Relaxed structures from a DFT study of the ligand transfer F* + AlCl(CH3)2 → Cl* + AlF(CH3)2, which hands Cl to a top Al atom (originally bonded to 4 F and 2 O) on amorphous AlOF

They can include metastable forms and reference structures, such as a clean host or a free molecule. Learned potentials proposed many of the starting structures, and made any amorphous part.

A slab (37 Al, 2 C, 1 Cl, 36 F, 6 H and 36 O atoms), relaxed in r2SCAN+rVV10 with the first 50 atoms held:
118
Lattice="11.8 0 0 0 11.8 0 0 0 27.5" pbc="T T F"
F 10.697 7.894 6
F 9.956 0.698 6.312
F 0.081 10.541 6.388
F 7.578 2.884 6.626
F 10.168 3.12 6.922
Al 11.182 9.065 7.038
F 0.736 4.896 7.112
F 4.406 11.67 7.09
F 0.494 1.266 7.216
F 5.581 4.692 7.21
Al 8.903 1.732 7.39
Al 10.992 11.716 7.613
F 3.149 5.864 7.743
O 7.801 0.434 7.751
O 10.007 10.14 7.834
Al 11.315 3.894 7.93
F 7.989 8.231 7.868
F 2.638 10.022 7.952
Al 6.657 3.512 8.078
O 0.449 8.503 8.326
O 5.63 2.116 8.474
Al 1.987 4.706 8.517
Al 3.735 11.307 8.586
O 10.121 1.186 8.706
Al 4.669 5.369 8.722
Al 6.506 0.613 8.793
F 8.25 3.054 8.789
O 0.904 3.211 8.783
F 10.396 4.955 8.819
Al 1.187 1.349 8.881
O 0.516 11.398 8.9
O 2.969 1.115 9.017
O 3.532 3.892 8.958
O 5.281 7.063 9.12
Al 8.951 9.459 9.069
Al 6.886 7.761 9.151
Al 1.305 9.852 9.228
F 1.041 6.029 9.378
O 5.343 11.234 9.398
Al 4.187 2.355 9.492
O 6.14 4.533 9.494
Al 11.675 7.544 9.806
O 9.956 8.141 9.762
O 7.263 9.385 9.835
O 7.86 6.577 10.014
F 2.766 10.49 10.148
Al 9.255 0.782 10.188
F 3.42 5.972 10.242
F 9.342 10.8 10.253
O 7.462 0.971 10.381
F 0.748 1.461 10.575
O 0.723 8.904 10.716
Al 5.919 10.283 10.808
Al 6.992 5.263 10.9
Al 4.431 7.226 10.885
O 4.872 8.91 10.987
O 4.986 2.06 11.053
Al 9.279 7.046 11.055
O 10.993 6.366 11.156
Al 6.72 2.143 11.51
F 2.419 3.489 11.493
O 10.004 1.182 11.677
O 7.489 3.705 11.729
O 5.572 6.072 11.681
F 11.799 3.472 11.759
F 2.74 1.148 11.967
O 4.717 11.149 11.996
Al 1.192 2.121 12.112
Al 11.617 5.149 12.246
O 3.215 7.777 12.216
O 8.232 5.959 12.301
Al 3.735 9.596 12.271
O 9.198 8.197 12.433
Al 0.607 9.389 12.399
F 6.909 9.875 12.396
Al 4.488 1.062 12.539
O 2.114 10.218 12.848
O 6.322 1.286 13.045
O 1.399 5.415 12.954
O 10.972 10.269 12.989
Al 10.578 0.339 13.068
O 0.567 0.758 13.081
Al 2.821 4.16 13.108
F 10.236 4.672 13.201
F 0.687 7.878 13.238
F 4.1 2.913 13.319
Al 8.305 4.435 13.282
Al 9.285 9.727 13.327
Al 5.416 6 13.421
Al 2.352 6.868 13.472
O 8.856 11.452 13.557
F 1.655 2.956 13.709
O 3.753 5.544 13.68
Al 8.174 7.259 13.657
F 6.507 4.747 13.942
O 6.349 7.425 13.882
F 4.667 9.346 13.86
Al 1.881 11.647 13.883
Al 6.429 9.222 14.029
F 3.531 0.497 14.076
Al 7.412 0.465 14.116
F 8.446 2.975 14.11
O 8.17 8.926 14.491
F 8.638 5.92 14.683
F 6.433 10.889 14.711
F 2.475 7.48 15.012
Cl 10.685 1.375 15.232
F 1.433 11.207 15.404
F 7.636 1.109 15.7
Al 9.09 1.19 16.835
H 9.051 10.429 16.781
H 8.824 3.708 17.048
C 9.184 11.191 17.557
C 8.974 2.888 17.756
H 10.156 10.996 18.019
H 9.884 3.11 18.32
H 8.422 11.004 18.319
H 8.146 2.913 18.469

A slab (37 Al, 2 C, 1 Cl, 36 F, 6 H and 36 O atoms), relaxed in r2SCAN+rVV10 with the first 50 atoms held:
118
Lattice="11.8 0 0 0 11.8 0 0 0 27.5" pbc="T T F"
F 10.697 7.894 6
F 9.956 0.698 6.312
F 0.081 10.541 6.388
F 7.578 2.884 6.626
F 10.168 3.12 6.922
Al 11.182 9.065 7.038
F 0.736 4.896 7.112
F 4.406 11.67 7.09
F 0.494 1.266 7.216
F 5.581 4.692 7.21
Al 8.903 1.732 7.39
Al 10.992 11.716 7.613
F 3.149 5.864 7.743
O 7.801 0.434 7.751
O 10.007 10.14 7.834
Al 11.315 3.894 7.93
F 7.989 8.231 7.868
F 2.638 10.022 7.952
Al 6.657 3.512 8.078
O 0.449 8.503 8.326
O 5.63 2.116 8.474
Al 1.987 4.706 8.517
Al 3.735 11.307 8.586
O 10.121 1.186 8.706
Al 4.669 5.369 8.722
Al 6.506 0.613 8.793
F 8.25 3.054 8.789
O 0.904 3.211 8.783
F 10.396 4.955 8.819
Al 1.187 1.349 8.881
O 0.516 11.398 8.9
O 2.969 1.115 9.017
O 3.532 3.892 8.958
O 5.281 7.063 9.12
Al 8.951 9.459 9.069
Al 6.886 7.761 9.151
Al 1.305 9.852 9.228
F 1.041 6.029 9.378
O 5.343 11.234 9.398
Al 4.187 2.355 9.492
O 6.14 4.533 9.494
Al 11.675 7.544 9.806
O 9.956 8.141 9.762
O 7.263 9.385 9.835
O 7.86 6.577 10.014
F 2.766 10.49 10.148
Al 9.255 0.782 10.188
F 3.42 5.972 10.242
F 9.342 10.8 10.253
O 7.462 0.971 10.381
F 0.785 1.447 10.606
O 0.755 8.88 10.706
Al 5.929 10.296 10.82
Al 6.997 5.261 10.903
Al 4.439 7.228 10.897
O 4.896 8.912 11.018
O 4.971 2.036 11.069
Al 9.279 7.043 11.059
O 11.001 6.374 11.164
Al 6.713 2.135 11.516
F 2.424 3.457 11.516
O 10.043 1.226 11.619
O 7.488 3.698 11.725
O 5.582 6.074 11.692
F 0.003 3.487 11.758
O 4.725 11.159 12.009
F 2.682 1.106 12.098
Al 1.169 2.142 12.153
O 3.223 7.79 12.233
Al 11.633 5.167 12.26
O 8.253 5.947 12.301
Al 3.759 9.608 12.301
O 9.195 8.202 12.43
Al 0.656 9.347 12.387
F 6.963 9.925 12.402
Al 4.518 1.061 12.61
O 2.115 10.241 12.849
Al 10.613 0.237 12.871
O 10.987 10.235 12.867
O 6.389 1.271 13.05
O 1.425 5.412 12.957
Al 2.847 4.147 13.128
O 0.468 0.826 13.196
F 10.258 4.672 13.216
F 4.108 2.883 13.311
Al 8.32 4.409 13.28
F 0.7 7.864 13.258
Al 9.297 9.735 13.327
Al 5.451 6.007 13.439
Al 2.389 6.853 13.488
O 9 11.519 13.614
F 1.657 2.97 13.738
O 3.785 5.537 13.678
Al 8.189 7.262 13.663
F 6.555 4.748 13.942
O 6.373 7.453 13.879
F 4.707 9.385 13.883
Al 1.879 11.68 13.885
F 8.529 2.887 14.029
Al 6.471 9.271 14.047
F 3.547 0.451 14.132
Al 7.526 0.585 14.203
O 8.207 8.944 14.497
F 8.664 5.926 14.681
F 6.545 10.945 14.707
F 2.516 7.486 15.016
F 1.321 11.221 15.364
F 7.995 1.032 15.79
Cl 5.337 2.265 16.099
H 8.284 4.157 16.628
Al 7.164 1.921 17.246
C 8.238 3.521 17.515
H 9.267 3.279 17.795
H 6.441 11.436 18.149
H 7.832 4.136 18.323
C 6.965 0.503 18.561
H 7.924 0.153 18.951
H 6.378 0.839 19.421

A slab (37 Al, 2 C, 1 Cl, 36 F, 6 H and 36 O atoms), relaxed in r2SCAN+rVV10 with the first 50 atoms held:
118
Lattice="11.8 0 0 0 11.8 0 0 0 27.5" pbc="T T F"
F 10.697 7.894 6
F 9.956 0.698 6.312
F 0.081 10.541 6.388
F 7.578 2.884 6.626
F 10.168 3.12 6.922
Al 11.182 9.065 7.038
F 0.736 4.896 7.112
F 4.406 11.67 7.09
F 0.494 1.266 7.216
F 5.581 4.692 7.21
Al 8.903 1.732 7.39
Al 10.992 11.716 7.613
F 3.149 5.864 7.743
O 7.801 0.434 7.751
O 10.007 10.14 7.834
Al 11.315 3.894 7.93
F 7.989 8.231 7.868
F 2.638 10.022 7.952
Al 6.657 3.512 8.078
O 0.449 8.503 8.326
O 5.63 2.116 8.474
Al 1.987 4.706 8.517
Al 3.735 11.307 8.586
O 10.121 1.186 8.706
Al 4.669 5.369 8.722
Al 6.506 0.613 8.793
F 8.25 3.054 8.789
O 0.904 3.211 8.783
F 10.396 4.955 8.819
Al 1.187 1.349 8.881
O 0.516 11.398 8.9
O 2.969 1.115 9.017
O 3.532 3.892 8.958
O 5.281 7.063 9.12
Al 8.951 9.459 9.069
Al 6.886 7.761 9.151
Al 1.305 9.852 9.228
F 1.041 6.029 9.378
O 5.343 11.234 9.398
Al 4.187 2.355 9.492
O 6.14 4.533 9.494
Al 11.675 7.544 9.806
O 9.956 8.141 9.762
O 7.263 9.385 9.835
O 7.86 6.577 10.014
F 2.766 10.49 10.148
Al 9.255 0.782 10.188
F 3.42 5.972 10.242
F 9.342 10.8 10.253
O 7.462 0.971 10.381
F 0.796 1.445 10.609
O 0.755 8.882 10.708
Al 5.932 10.292 10.817
Al 7.001 5.26 10.905
Al 4.442 7.224 10.899
O 4.9 8.908 11.019
O 4.966 2.036 11.067
Al 9.279 7.042 11.061
O 11.004 6.374 11.167
Al 6.709 2.142 11.511
F 2.434 3.45 11.523
O 10.047 1.215 11.62
O 7.482 3.7 11.723
O 5.583 6.069 11.694
F 0.011 3.491 11.752
O 4.726 11.155 12.004
F 2.682 1.098 12.117
Al 1.17 2.148 12.156
O 3.226 7.789 12.234
Al 11.634 5.168 12.265
O 8.259 5.938 12.298
Al 3.763 9.603 12.302
O 9.199 8.206 12.429
Al 0.661 9.35 12.388
F 6.974 9.93 12.393
Al 4.519 1.053 12.597
O 2.122 10.244 12.847
Al 10.622 0.242 12.88
O 10.992 10.238 12.871
O 1.43 5.413 12.958
O 6.369 1.286 13.053
Al 2.85 4.15 13.134
O 0.475 0.831 13.2
F 10.262 4.648 13.216
F 4.113 2.885 13.323
Al 8.332 4.397 13.296
F 0.706 7.867 13.26
Al 9.305 9.736 13.335
Al 5.462 6.004 13.443
Al 2.394 6.855 13.492
O 9.019 11.531 13.648
F 1.66 2.972 13.742
O 3.792 5.537 13.684
Al 8.197 7.261 13.659
F 8.533 2.804 13.934
F 6.559 4.736 13.945
O 6.381 7.454 13.872
F 4.715 9.386 13.882
Al 1.897 11.691 13.877
Al 6.481 9.273 14.04
F 3.576 0.455 14.138
Al 7.543 0.613 14.175
O 8.212 8.946 14.497
F 8.69 5.929 14.659
F 6.556 10.953 14.676
F 2.524 7.492 15.018
F 1.357 11.236 15.364
H 5.191 2.99 15.519
F 7.691 1.158 15.779
H 4.562 1.605 16.42
C 5.161 2.517 16.505
Cl 8.206 3.96 17.011
Al 6.964 2.209 17.205
H 4.608 3.195 17.163
H 6.785 0.145 18.721
C 7.337 1.089 18.748
H 8.4 0.847 18.831
H 7.057 1.589 19.68

A slab (36 Al, 1 Cl, 35 F and 36 O atoms), relaxed in r2SCAN+rVV10 with the first 50 atoms held:
108
Lattice="11.8 0 0 0 11.8 0 0 0 27.5" pbc="T T F"
F 10.697 7.894 6
F 9.956 0.698 6.312
F 0.081 10.541 6.388
F 7.578 2.884 6.626
F 10.168 3.12 6.922
Al 11.182 9.065 7.038
F 0.736 4.896 7.112
F 4.406 11.67 7.09
F 0.494 1.266 7.216
F 5.581 4.692 7.21
Al 8.903 1.732 7.39
Al 10.992 11.716 7.613
F 3.149 5.864 7.743
O 7.801 0.434 7.751
O 10.007 10.14 7.834
Al 11.315 3.894 7.93
F 7.989 8.231 7.868
F 2.638 10.022 7.952
Al 6.657 3.512 8.078
O 0.449 8.503 8.326
O 5.63 2.116 8.474
Al 1.987 4.706 8.517
Al 3.735 11.307 8.586
O 10.121 1.186 8.706
Al 4.669 5.369 8.722
Al 6.506 0.613 8.793
F 8.25 3.054 8.789
O 0.904 3.211 8.783
F 10.396 4.955 8.819
Al 1.187 1.349 8.881
O 0.516 11.398 8.9
O 2.969 1.115 9.017
O 3.532 3.892 8.958
O 5.281 7.063 9.12
Al 8.951 9.459 9.069
Al 6.886 7.761 9.151
Al 1.305 9.852 9.228
F 1.041 6.029 9.378
O 5.343 11.234 9.398
Al 4.187 2.355 9.492
O 6.14 4.533 9.494
Al 11.675 7.544 9.806
O 9.956 8.141 9.762
O 7.263 9.385 9.835
O 7.86 6.577 10.014
F 2.766 10.49 10.148
Al 9.255 0.782 10.188
F 3.42 5.972 10.242
F 9.342 10.8 10.253
O 7.462 0.971 10.381
F 0.791 1.453 10.612
O 0.744 8.891 10.708
Al 5.925 10.288 10.816
Al 6.999 5.254 10.903
Al 4.437 7.226 10.89
O 4.878 8.911 10.992
O 4.969 2.038 11.081
O 11.007 6.388 11.136
Al 9.281 7.057 11.055
Al 6.72 2.117 11.548
F 2.416 3.429 11.52
O 10.037 1.205 11.625
O 5.576 6.059 11.684
F 11.775 3.503 11.775
O 7.5 3.692 11.771
O 4.715 11.15 12.001
F 2.654 1.091 12.16
Al 1.128 2.147 12.17
Al 11.665 5.204 12.23
O 3.212 7.783 12.212
O 8.238 5.968 12.291
Al 3.736 9.604 12.274
O 9.206 8.204 12.438
Al 0.632 9.363 12.389
F 6.943 9.875 12.375
Al 4.527 1.042 12.616
O 2.103 10.249 12.836
Al 10.568 0.254 12.924
O 1.454 5.422 12.918
O 10.97 10.246 12.894
O 6.367 1.265 13.084
Al 2.845 4.146 13.117
O 0.441 0.836 13.215
F 10.31 4.852 13.228
F 0.698 7.867 13.248
Al 8.343 4.482 13.294
F 4.103 2.887 13.352
Al 5.447 5.988 13.429
Al 9.283 9.734 13.351
Al 2.393 6.86 13.478
F 1.641 2.99 13.745
O 3.786 5.53 13.686
Al 8.18 7.278 13.657
O 8.964 11.494 13.669
F 4.662 9.323 13.843
O 6.36 7.426 13.872
Al 1.896 11.707 13.855
F 6.549 4.728 13.951
Al 6.431 9.235 14.019
F 3.588 0.449 14.15
Al 7.468 0.544 14.306
Cl 8.941 2.716 14.404
O 8.175 8.927 14.494
F 6.436 10.868 14.642
F 8.629 5.93 14.678
F 2.5 7.467 15.017
F 1.381 11.259 15.356
F 7.417 0.949 15.907

A molecule (1 Al, 2 C, 1 F and 6 H atoms), relaxed in r2SCAN+rVV10:
10
pbc="F F F"
F 0.031 -0.537 -2.207
Al 0.022 -0.154 -0.595
C -0.986 -1.341 0.559
H -0.796 -1.175 1.62
H -2.061 -1.21 0.398
H -0.772 -2.389 0.335
C 0.993 1.445 -0.093
H 1.97 1.486 -0.58
H 0.452 2.339 -0.42
H 1.146 1.536 0.983
